Relaxed structures from a DFT study of these cases:
- N on Si's site with added H near the interface of Al2O3 on Si(001)
- N on Si's site near the interface of Al2O3 on Si(001)

They can include metastable forms and reference structures, such as a clean host or a free molecule. Learned potentials proposed many of the starting structures, and made any amorphous part.

A periodic cell (Al54H4NO93Si103, charge -1), relaxed in r2SCAN:
255
Lattice="10.8885 0 0 0 10.8885 0 0.0498 0.3116 31.9149" pbc="T T T"
O 1.462 4.226 0.042
O 4.049 7.075 0.107
Si 0.248 5.277 0.532
Si 5.122 5.901 0.531
Si 6.02 10.408 0.497
Si 8.376 2.565 0.55
Si 7.755 8.74 0.635
Si 10.709 0.426 0.677
Si 2.576 3.169 0.693
Si 3.054 8.235 0.716
Si 1.403 6.936 1.816
Si 6.827 6.948 1.836
Si 6.889 1.311 1.851
Si 9.582 4.141 1.88
Si 9.516 9.67 1.879
Si 1.45 1.526 1.956
Si 4.127 4.315 1.98
Si 4.33 9.653 2.002
Si 2.863 0.132 3.237
Si 5.536 2.815 3.161
Si 8.227 5.566 3.168
Si 0.059 8.29 3.181
Si 0.03 2.829 3.325
Si 2.734 5.631 3.319
Si 8.234 0.103 3.355
Si 5.568 8.241 3.372
Si 4.179 1.508 4.61
Si 6.887 4.187 4.553
Si 9.586 6.926 4.571
Si 1.449 9.645 4.561
Si 9.606 1.461 4.689
Si 1.412 4.213 4.652
Si 4.143 6.928 4.679
Si 6.905 9.607 4.718
Si 0.119 0.098 5.987
Si 5.51 0.122 6.003
Si 2.798 2.842 5.986
Si 8.223 2.841 5.978
Si 5.53 5.535 5.964
Si 0.048 5.573 5.983
Si 2.788 8.308 5.988
Si 8.281 8.252 6.027
Si 4.174 4.191 7.332
Si 9.597 4.175 7.341
Si 1.439 6.93 7.335
Si 1.468 1.456 7.379
Si 6.881 1.476 7.363
Si 6.894 6.886 7.36
Si 9.644 9.642 7.353
Si 4.139 9.652 7.376
Si 8.269 0.112 8.711
Si 0.061 2.8 8.72
Si 5.514 2.839 8.708
Si 8.248 5.505 8.712
Si 2.816 5.555 8.679
Si 0.11 8.296 8.702
Si 5.538 8.289 8.707
Si 2.812 0.108 8.791
Si 1.46 4.171 10.026
Si 9.642 6.898 9.988
Si 4.227 1.477 10.123
Si 9.585 1.45 10.146
Si 6.885 4.152 10.092
Si 4.186 6.905 10.051
Si 1.398 9.64 10.146
Si 6.924 9.641 10.088
Si 0.125 5.58 11.344
Si 2.77 2.793 11.418
Si 5.551 5.539 11.421
Si 8.273 8.18 11.36
Si 2.842 8.276 11.407
Si 5.688 0.204 11.511
Si 8.208 2.81 11.522
Si 10.853 10.927 11.568
Si 4.19 4.14 12.71
Si 9.591 4.302 12.681
Si 1.503 6.87 12.739
Si 4.244 9.692 12.663
Si 1.392 1.454 12.815
Si 6.935 6.888 12.784
Si 9.468 9.434 12.914
Si 6.957 1.541 13.156
Si 10.816 2.902 14.033
Si 2.927 5.539 14.028
Si 5.775 8.543 13.991
Si 0.111 8.154 14.101
Si 2.89 10.98 14.068
Si 8.314 5.557 14.218
Si 5.408 2.907 14.297
N 7.895 0.783 14.49
Si 7.805 9.88 14.708
Si 4.262 7.138 15.203
Si 1.456 4.165 15.324
Si 1.415 9.665 15.326
Si 9.241 1.64 15.374
Si 4.084 1.409 15.635
Si 6.826 4.303 15.612
Si 9.695 6.927 15.646
Si 0.246 0.557 16.284
Si 2.05 2.212 16.497
Si 5.861 6.224 16.593
Si 2.694 8.179 16.585
Si 0.572 5.792 16.711
Si 8.213 8.466 16.753
O 6.925 7.45 16.895
Si 7.885 2.727 17.07
O 1.678 6.963 17.099
Si 5.615 0.195 17.187
O 6.916 1.408 17.55
H 10.84 0.275 17.721
O 3.55 8.754 17.813
H 5.271 5.802 17.876
O 2.073 2.311 18.168
O 0.427 5.063 18.177
O 8.618 9.039 18.207
O 8.316 3.35 18.485
O 5.127 0.51 18.844
Al 1.004 3.631 19.207
O 1.427 10.052 19.241
Al 1.564 0.868 19.272
Al 6.95 0.939 19.401
Al 3.718 8.272 19.45
O 8.735 0.686 19.629
O 2.45 4.642 19.597
O 5.431 7.634 19.591
O 0.307 2.069 19.706
Al 1.126 6.058 19.719
O 5.345 4.712 19.822
O 7.877 5.627 19.831
Al 8.646 9.725 19.847
Al 6.208 6.15 20.038
O 2.221 7.482 19.99
Al 7.653 3.788 20.134
O 10.656 7.233 20.05
O 6.583 2.349 20.349
Al 0.818 8.802 20.322
O 6.907 10.183 20.286
Al 4.376 0.23 20.439
O 2.815 1.053 20.531
O 0.214 4.709 20.542
Al 9.798 1.63 20.648
Al 3.852 4.422 20.576
Al 9.095 6.639 20.673
O 4.26 9.408 20.704
O 10.136 9.658 20.791
Al 6.026 8.751 20.927
O 8.058 8.116 21.032
O 9.067 3.173 21.197
O 4.091 3.039 21.645
O 6.093 6.611 21.788
O 5.215 0.746 21.927
O 3.378 5.509 22.004
O 10.573 0.953 22.067
Al 2.745 1.937 22.054
Al 5.83 2.521 22.06
O 6.907 4.079 22.075
Al 10.41 4.437 22.127
O 1.354 9.231 22.092
O 9.059 5.714 22.218
O 1.466 3.151 22.376
Al 10.615 10.051 22.503
Al 4.633 6.477 22.741
O 6.209 9.148 22.712
Al 8.183 8.457 22.839
O 7.352 1.685 22.927
Al 6.656 10.946 22.895
Al 8.296 3.143 22.992
Al 2.144 4.666 22.978
O 0.691 5.624 23.041
Al 7.202 5.598 23.089
O 9.974 8.318 23.159
O 2.137 0.927 23.343
O 3.965 7.976 23.255
O 8.335 10.223 23.252
Al 2.408 8.781 23.386
Al 0.384 1.822 23.534
O 10.04 3.194 23.48
Al 10.878 7.006 23.93
O 7.642 7.174 23.941
O 5.278 2.748 23.973
O 5.457 5.599 23.998
O 7.923 4.377 24.321
Al 4.972 9.186 24.258
O 10.738 10.821 24.253
O 2.968 4.136 24.426
O 5.722 10.832 24.494
O 1.446 7.853 24.558
Al 4.733 4.221 24.701
O 3.183 9.772 24.704
Al 9.119 10.483 24.835
Al 2.128 0.451 25.084
Al 5.065 1.43 25.081
O 1.017 2.065 25.321
O 10.247 6.168 25.352
Al 8.864 5.076 25.591
Al 7.392 7.692 25.627
O 5.704 8.307 25.642
O 3.435 1.579 25.696
O 8.552 9.049 25.714
Al 2.308 3.162 25.853
O 8.549 0.611 26.189
Al 1.992 8.447 26.18
O 7.721 6.122 26.444
O 1.431 10.225 26.436
O 4.486 4.35 26.483
O 5.866 2.016 26.563
O 1.845 4.915 26.562
O 9.863 4.237 26.814
O 3.463 7.447 26.75
Al 0.276 5.753 26.906
Al 3.392 5.713 27.061
Al 7.349 1.379 27.177
O 0.793 7.527 27.172
Al 5.186 8.124 27.414
Al 8.224 9.761 27.37
O 2.737 2.896 27.734
Al 4.724 2.87 27.675
O 7.236 8.305 27.697
Al 0.408 10.868 27.742
Al 9.671 2.987 27.994
O 9.935 9.732 27.967
O 7.959 2.658 28.176
Al 7.612 6.604 28.171
O 7.049 10.899 28.223
O 10.613 1.525 28.336
O 5.646 6.548 28.257
O 4.675 9.435 28.381
O 9.431 6.903 28.544
Al 10.643 8.139 28.479
O 0.509 5.238 28.679
O 4.431 1.361 28.784
O 3.315 5.286 28.845
Al 2.702 1.549 28.949
Al 1.902 4.203 28.858
O 1.803 10.945 28.929
O 5.602 3.781 28.951
Al 5.453 10.758 29.125
O 7.958 5.232 29.293
Al 5.001 5.404 29.412
Al 7.283 3.643 29.536
Al 9.812 5.418 29.622
O 9.904 3.519 29.684
O 1.64 2.702 29.886
O 0.582 8.579 29.876
Al 10.849 2.077 30.181
Al 1.42 9.937 30.371
O 5.714 10.908 30.844
O 0.41 0.424 31.026
O 5.538 5.544 31.027
O 7.543 3.156 31.157
O 10.305 6.005 31.176
H 8.22 8.679 31.162
H 3.435 2.861 31.52
O 2.633 9.597 31.501
O 9.794 1.971 31.877

A periodic cell (Al54H4NO93Si103, charge +1), relaxed in HSE06:
255
Lattice="10.8885 0 0 0 10.8885 0 0.0498 0.3116 31.9149" pbc="T T T"
O 1.492 4.253 0.064
O 4.073 7.101 0.134
Si 0.269 5.29 0.54
Si 5.142 5.925 0.536
Si 6.039 10.432 0.509
Si 8.403 2.582 0.562
Si 10.733 0.453 0.695
Si 2.601 3.197 0.714
Si 3.068 8.254 0.724
Si 7.779 8.779 0.667
Si 1.423 6.958 1.825
Si 6.849 6.978 1.848
Si 6.916 1.335 1.859
Si 9.61 4.16 1.899
Si 9.539 9.712 1.907
Si 1.476 1.559 1.976
Si 4.158 4.345 1.994
Si 4.347 9.68 2.008
Si 2.898 0.172 3.248
Si 5.58 2.849 3.161
Si 8.261 5.605 3.175
Si 0.09 8.33 3.186
Si 0.07 2.864 3.349
Si 2.769 5.67 3.325
Si 8.267 0.154 3.372
Si 5.597 8.279 3.382
Si 4.23 1.549 4.608
Si 6.925 4.222 4.556
Si 9.623 6.971 4.572
Si 1.482 9.684 4.564
Si 9.64 1.505 4.714
Si 1.458 4.256 4.663
Si 4.173 6.966 4.691
Si 6.948 9.65 4.72
Si 0.152 0.127 5.997
Si 5.568 0.175 6
Si 2.866 2.893 5.981
Si 8.28 2.914 5.995
Si 0.101 5.638 5.979
Si 5.57 5.567 5.962
Si 8.322 8.297 6.029
Si 2.818 8.355 5.991
Si 1.517 1.515 7.337
Si 6.931 6.925 7.343
Si 4.19 9.698 7.348
Si 6.95 1.531 7.357
Si 4.232 4.235 7.358
Si 9.65 4.281 7.353
Si 1.484 6.978 7.357
Si 9.699 9.652 7.381
Si 2.862 0.166 8.726
Si 8.329 0.154 8.698
Si 0.156 2.905 8.666
Si 5.617 2.904 8.72
Si 2.87 5.614 8.698
Si 8.313 5.629 8.742
Si 5.553 8.299 8.672
Si 0.155 8.305 8.769
Si 4.263 1.528 10.04
Si 9.707 1.545 10.034
Si 6.94 9.644 10.004
Si 1.507 4.26 10.055
Si 6.982 4.265 10.105
Si 4.225 6.95 10.094
Si 9.671 6.964 10.15
Si 1.51 9.69 10.107
Si 0.15 0.2 11.435
Si 5.639 0.154 11.357
Si 2.913 2.901 11.36
Si 8.366 2.882 11.43
Si 0.14 5.55 11.492
Si 5.652 5.641 11.472
Si 2.864 8.314 11.455
Si 8.292 8.376 11.459
Si 7.163 1.34 12.717
Si 1.612 1.532 12.732
Si 4.323 4.169 12.731
Si 4.327 9.675 12.718
Si 1.413 7.019 12.815
Si 9.445 9.975 12.787
Si 9.731 4.125 12.915
Si 7.035 6.974 12.891
N 8.369 0.327 13.539
Si 2.96 5.613 14.01
Si 2.916 10.977 14.036
Si 5.723 2.735 14.09
Si 10.818 8.467 14.15
Si 5.702 8.479 14.176
Si 0.268 2.673 14.273
Si 8.389 5.534 14.25
Si 8.398 0.513 15.316
Si 4.191 7.121 15.312
Si 1.585 4.318 15.409
Si 1.353 9.883 15.389
Si 4.298 1.405 15.457
Si 6.888 4.191 15.514
Si 9.599 7.028 15.652
Si 10.67 0.779 15.798
Si 6.804 9.687 15.968
Si 2.685 2.611 16.533
Si 5.68 5.875 16.619
Si 2.609 8.287 16.64
Si 0.495 5.909 16.731
Si 7.791 2.538 16.98
O 1.561 7.1 17.139
Si 7.955 8.011 17.118
Si 5.475 0.326 17.238
H 10.658 1.32 17.184
O 6.884 6.767 17.34
O 6.745 1.383 17.678
H 4.873 5.231 17.677
O 3.528 8.821 17.841
O 2.237 1.888 17.864
O 0.309 5.154 18.177
O 8.352 3.189 18.35
O 8.537 8.633 18.47
O 5.028 0.312 18.839
Al 1.581 0.845 19.176
O 1.238 10.073 19.154
Al 0.661 3.786 19.355
Al 6.934 0.84 19.512
O 0.307 2.084 19.549
Al 3.734 8.23 19.454
O 8.707 0.56 19.618
O 2.243 4.578 19.631
O 5.423 7.599 19.57
Al 1.063 6.149 19.717
O 5.154 4.775 19.763
O 7.856 5.507 19.856
Al 6.183 6.087 20.032
O 2.199 7.502 19.953
Al 8.588 9.561 19.971
Al 7.73 3.677 20.07
O 10.626 7.294 20.079
O 6.542 2.339 20.29
Al 0.766 8.844 20.331
O 6.863 10.088 20.332
O 2.754 1.018 20.507
O 10.819 4.882 20.539
Al 4.298 11.039 20.494
Al 9.829 1.511 20.594
Al 3.719 4.422 20.578
Al 9.124 6.506 20.709
O 4.215 9.331 20.752
O 10.093 9.653 20.854
Al 5.987 8.633 21.002
O 9.079 3.05 21.13
O 8.069 8.023 21.107
O 4.021 3.018 21.609
O 6.046 6.63 21.761
O 5.217 0.724 21.879
O 10.636 0.93 22.024
Al 2.592 2.004 21.986
Al 5.788 2.511 22.044
O 6.894 4.044 22.049
O 3.336 5.533 21.988
O 1.339 9.238 22.097
O 1.391 3.329 22.16
Al 10.461 4.401 22.218
O 9.027 5.624 22.279
Al 10.586 10.029 22.535
Al 4.615 6.457 22.749
O 6.166 9.123 22.747
O 7.332 1.654 22.871
Al 8.189 8.404 22.89
Al 6.633 10.918 22.885
Al 8.275 3.111 22.956
Al 2.133 4.701 22.987
Al 7.201 5.544 23.11
O 0.679 5.647 23.073
O 9.973 8.307 23.218
O 8.312 10.19 23.223
O 2.046 1.067 23.348
O 3.939 7.931 23.305
Al 2.404 8.778 23.389
O 10.024 3.118 23.472
Al 0.273 1.697 23.637
O 5.263 2.722 23.939
O 5.441 5.535 23.96
Al 10.877 7.013 23.997
O 7.604 7.129 23.964
O 10.638 10.853 24.248
O 7.919 4.319 24.325
Al 4.957 9.187 24.263
O 2.932 4.08 24.394
O 5.739 10.832 24.494
O 1.445 7.881 24.589
O 3.204 9.873 24.568
Al 4.699 4.179 24.689
Al 9.03 10.471 24.834
Al 2.175 0.472 25.083
Al 5.081 1.427 25.08
O 0.997 2.022 25.385
O 10.228 6.137 25.373
Al 8.837 5.047 25.604
O 3.449 1.598 25.691
Al 7.345 7.667 25.657
O 5.662 8.299 25.655
O 8.497 9.034 25.692
Al 2.288 3.154 25.873
O 8.5 0.593 26.188
Al 1.939 8.401 26.244
O 1.455 10.202 26.413
O 4.447 4.333 26.464
O 1.829 4.909 26.536
O 7.695 6.091 26.45
O 5.864 2.024 26.562
O 9.842 4.21 26.822
O 3.428 7.438 26.773
Al 0.251 5.71 26.929
Al 3.366 5.697 27.071
Al 7.327 1.366 27.202
O 0.749 7.492 27.197
Al 5.164 8.112 27.435
Al 8.2 9.748 27.361
O 2.724 2.891 27.744
Al 4.71 2.862 27.68
O 7.229 8.276 27.677
Al 0.41 10.855 27.728
O 9.926 9.718 27.92
Al 9.66 2.966 28.015
O 7.951 2.631 28.203
Al 7.6 6.577 28.178
O 7.032 10.875 28.227
O 10.608 1.506 28.345
O 5.632 6.535 28.259
O 4.674 9.416 28.413
Al 10.604 8.133 28.493
O 9.412 6.881 28.562
O 0.505 5.205 28.683
O 4.423 1.348 28.781
O 3.305 5.269 28.848
Al 1.899 4.183 28.897
O 1.794 10.935 28.922
Al 2.695 1.537 28.954
O 5.592 3.773 28.956
Al 5.446 10.746 29.147
O 7.953 5.21 29.297
Al 4.992 5.396 29.421
Al 7.273 3.629 29.554
Al 9.806 5.397 29.637
O 9.907 3.501 29.694
O 1.649 2.684 29.907
O 0.546 8.608 29.87
Al 10.855 2.062 30.186
Al 1.412 9.94 30.377
O 5.729 10.924 30.86
O 0.424 0.433 31.048
O 5.531 5.56 31.031
O 7.561 3.174 31.179
O 10.323 5.99 31.18
H 8.266 8.716 31.204
H 3.449 2.887 31.538
O 2.627 9.592 31.501
O 9.82 1.991 31.897

A periodic cell (Al54H4NO93Si103, charge +1), relaxed in HSE06:
255
Lattice="10.8885 0 0 0 10.8885 0 0.0498 0.3116 31.9149" pbc="T T T"
O 1.501 4.259 0.069
O 4.087 7.11 0.138
Si 0.275 5.293 0.544
Si 5.152 5.93 0.538
Si 6.05 10.437 0.515
Si 8.408 2.586 0.569
Si 10.744 0.458 0.701
Si 2.612 3.204 0.717
Si 3.076 8.259 0.728
Si 7.796 8.788 0.679
Si 1.434 6.961 1.832
Si 6.925 1.341 1.871
Si 9.62 4.164 1.907
Si 6.862 6.982 1.851
Si 9.557 9.719 1.923
Si 1.49 1.565 1.979
Si 4.17 4.351 2
Si 4.358 9.684 2.013
Si 5.593 2.862 3.175
Si 8.276 5.612 3.184
Si 0.112 8.335 3.2
Si 2.915 0.18 3.255
Si 2.785 5.677 3.335
Si 8.285 0.165 3.384
Si 0.086 2.871 3.354
Si 5.611 8.285 3.387
Si 4.244 1.556 4.619
Si 6.942 4.236 4.572
Si 9.643 6.974 4.584
Si 1.508 9.691 4.577
Si 9.659 1.518 4.726
Si 1.475 4.261 4.673
Si 4.192 6.973 4.703
Si 6.968 9.653 4.725
Si 0.171 0.132 6.004
Si 5.597 0.188 6.003
Si 2.878 2.897 5.996
Si 8.301 2.931 6.012
Si 0.12 5.639 5.994
Si 5.594 5.586 5.984
Si 8.345 8.302 6.04
Si 2.851 8.367 6.011
Si 1.524 1.517 7.352
Si 6.98 1.536 7.369
Si 4.257 4.238 7.364
Si 9.665 4.294 7.384
Si 6.963 6.943 7.376
Si 1.504 6.986 7.363
Si 4.24 9.711 7.362
Si 9.719 9.659 7.39
Si 2.895 0.174 8.72
Si 8.361 0.163 8.718
Si 0.145 2.888 8.695
Si 5.65 2.912 8.728
Si 2.895 5.621 8.693
Si 5.623 8.347 8.715
Si 8.34 5.65 8.79
Si 0.17 8.31 8.777
Si 4.293 1.533 10.036
Si 1.511 4.261 10.027
Si 9.705 1.525 10.104
Si 7.02 4.251 10.137
Si 4.273 6.966 10.063
Si 1.547 9.692 10.085
Si 7.014 9.695 10.094
Si 9.688 7.013 10.207
Si 2.931 2.92 11.32
Si 0.215 0.182 11.449
Si 5.662 0.199 11.404
Si 2.901 8.307 11.412
Si 8.356 2.852 11.52
Si 0.157 5.535 11.477
Si 5.688 5.671 11.455
Si 8.364 8.451 11.6
Si 1.673 1.546 12.708
Si 4.271 4.258 12.675
Si 4.35 9.658 12.675
Si 1.538 6.921 12.759
Si 6.934 1.544 12.885
Si 9.757 4.128 12.925
Si 7.058 6.975 12.908
Si 9.823 9.811 12.982
Si 2.969 5.587 14.016
Si 2.989 10.977 13.993
Si 5.549 2.958 14.109
Si 0.2 8.255 14.137
Si 5.641 8.421 14.149
Si 0.319 2.685 14.247
Si 8.412 5.537 14.264
N 9.425 10.83 14.385
Si 7.909 0.683 14.864
Si 4.17 7.081 15.321
Si 1.488 9.825 15.338
Si 10.674 0.605 15.417
Si 4.261 1.473 15.438
Si 1.569 4.34 15.409
Si 6.872 4.254 15.541
Si 9.643 7.051 15.622
Si 6.677 9.751 15.832
Si 2.592 2.59 16.498
Si 5.741 5.976 16.646
Si 0.476 5.917 16.743
Si 2.63 8.255 16.666
H 10.125 0.806 16.79
Si 7.762 2.523 16.913
Si 8.012 8.182 17.002
Si 5.431 0.356 17.198
O 6.933 6.957 17.233
O 1.554 7.092 17.175
O 6.753 1.354 17.635
O 2.061 1.793 17.755
H 5.02 5.383 17.787
O 3.538 8.788 17.869
O 0.282 5.138 18.174
O 8.365 3.158 18.278
O 8.578 8.769 18.373
O 4.999 0.343 18.803
O 1.205 10.039 19.148
Al 1.526 0.812 19.155
Al 0.626 3.772 19.352
Al 6.917 0.839 19.477
O 0.277 2.071 19.545
Al 3.716 8.193 19.476
O 8.69 0.574 19.623
O 2.212 4.55 19.625
O 5.404 7.554 19.595
Al 1.036 6.136 19.707
O 5.11 4.749 19.775
O 7.827 5.481 19.823
Al 8.583 9.583 19.931
Al 7.746 3.65 19.995
O 2.176 7.477 19.977
Al 6.152 6.04 20.074
O 10.591 7.282 20.052
O 6.534 2.349 20.248
Al 0.734 8.824 20.33
O 6.843 10.078 20.268
O 2.725 1.017 20.466
O 10.794 4.876 20.534
Al 4.276 11.04 20.457
Al 9.808 1.51 20.601
Al 3.678 4.401 20.587
Al 9.095 6.489 20.689
O 4.209 9.333 20.729
O 10.065 9.641 20.853
Al 5.985 8.639 20.968
O 9.058 3.054 21.107
O 8.038 8.014 21.066
O 3.993 2.993 21.606
O 5.214 0.718 21.836
O 6.044 6.586 21.788
O 10.619 0.92 22.021
Al 2.559 1.983 21.966
Al 5.773 2.508 22.02
O 3.313 5.514 21.998
O 6.86 4.034 22.064
O 1.315 9.226 22.092
O 1.368 3.315 22.157
Al 10.432 4.399 22.212
O 8.997 5.618 22.262
Al 10.562 10.019 22.531
O 6.156 9.116 22.716
O 7.318 1.644 22.845
Al 4.596 6.44 22.757
Al 8.243 3.113 22.948
Al 8.165 8.392 22.863
Al 6.615 10.913 22.867
Al 2.107 4.684 22.994
Al 7.17 5.538 23.113
O 0.653 5.634 23.071
O 9.95 8.293 23.203
O 8.294 10.179 23.214
O 2.026 1.05 23.335
O 3.925 7.926 23.286
Al 2.385 8.768 23.381
O 9.995 3.108 23.456
Al 0.253 1.69 23.63
O 5.248 2.709 23.935
O 5.414 5.533 23.984
Al 10.857 7.007 23.992
O 7.587 7.128 23.957
Al 4.941 9.177 24.249
O 10.618 10.844 24.242
O 7.905 4.318 24.325
O 2.913 4.066 24.397
O 5.716 10.824 24.469
O 1.428 7.871 24.582
O 3.187 9.86 24.561
Al 4.681 4.162 24.69
Al 9.009 10.462 24.828
Al 2.157 0.461 25.073
Al 5.064 1.415 25.075
O 0.98 2.014 25.373
O 10.216 6.131 25.371
Al 8.824 5.042 25.605
Al 7.333 7.664 25.648
O 5.65 8.3 25.648
O 3.431 1.583 25.683
O 8.487 9.027 25.693
Al 2.275 3.14 25.874
O 8.481 0.587 26.181
Al 1.927 8.394 26.238
O 7.686 6.091 26.448
O 1.441 10.195 26.409
O 4.436 4.319 26.466
O 1.819 4.899 26.543
O 5.847 2.009 26.561
O 9.831 4.204 26.822
O 3.417 7.432 26.769
Al 0.241 5.704 26.927
Al 3.361 5.69 27.07
Al 7.315 1.36 27.202
O 0.737 7.486 27.194
Al 5.156 8.11 27.433
Al 8.19 9.742 27.36
O 2.714 2.878 27.741
Al 4.703 2.856 27.684
O 7.213 8.272 27.675
Al 0.402 10.849 27.729
O 9.915 9.714 27.92
Al 9.65 2.962 28.016
O 7.94 2.626 28.204
Al 7.59 6.574 28.177
O 7.026 10.87 28.23
O 10.601 1.502 28.344
O 5.62 6.528 28.254
O 4.669 9.412 28.416
Al 10.596 8.13 28.493
O 9.401 6.882 28.568
O 0.494 5.201 28.682
O 4.416 1.343 28.789
O 3.298 5.261 28.847
Al 1.889 4.178 28.889
O 1.786 10.93 28.921
Al 2.688 1.531 28.957
O 5.586 3.768 28.96
Al 5.442 10.741 29.154
O 7.946 5.206 29.295
Al 4.985 5.391 29.422
Al 7.268 3.625 29.559
Al 9.799 5.396 29.641
O 9.898 3.497 29.695
O 1.643 2.683 29.907
O 0.543 8.606 29.867
Al 10.85 2.06 30.188
Al 1.409 9.936 30.379
O 5.736 10.922 30.865
O 5.529 5.563 31.031
O 0.425 0.432 31.052
O 7.564 3.176 31.186
O 10.326 5.986 31.183
H 8.287 8.73 31.216
H 3.456 2.898 31.536
O 2.626 9.59 31.503
O 9.826 1.993 31.904
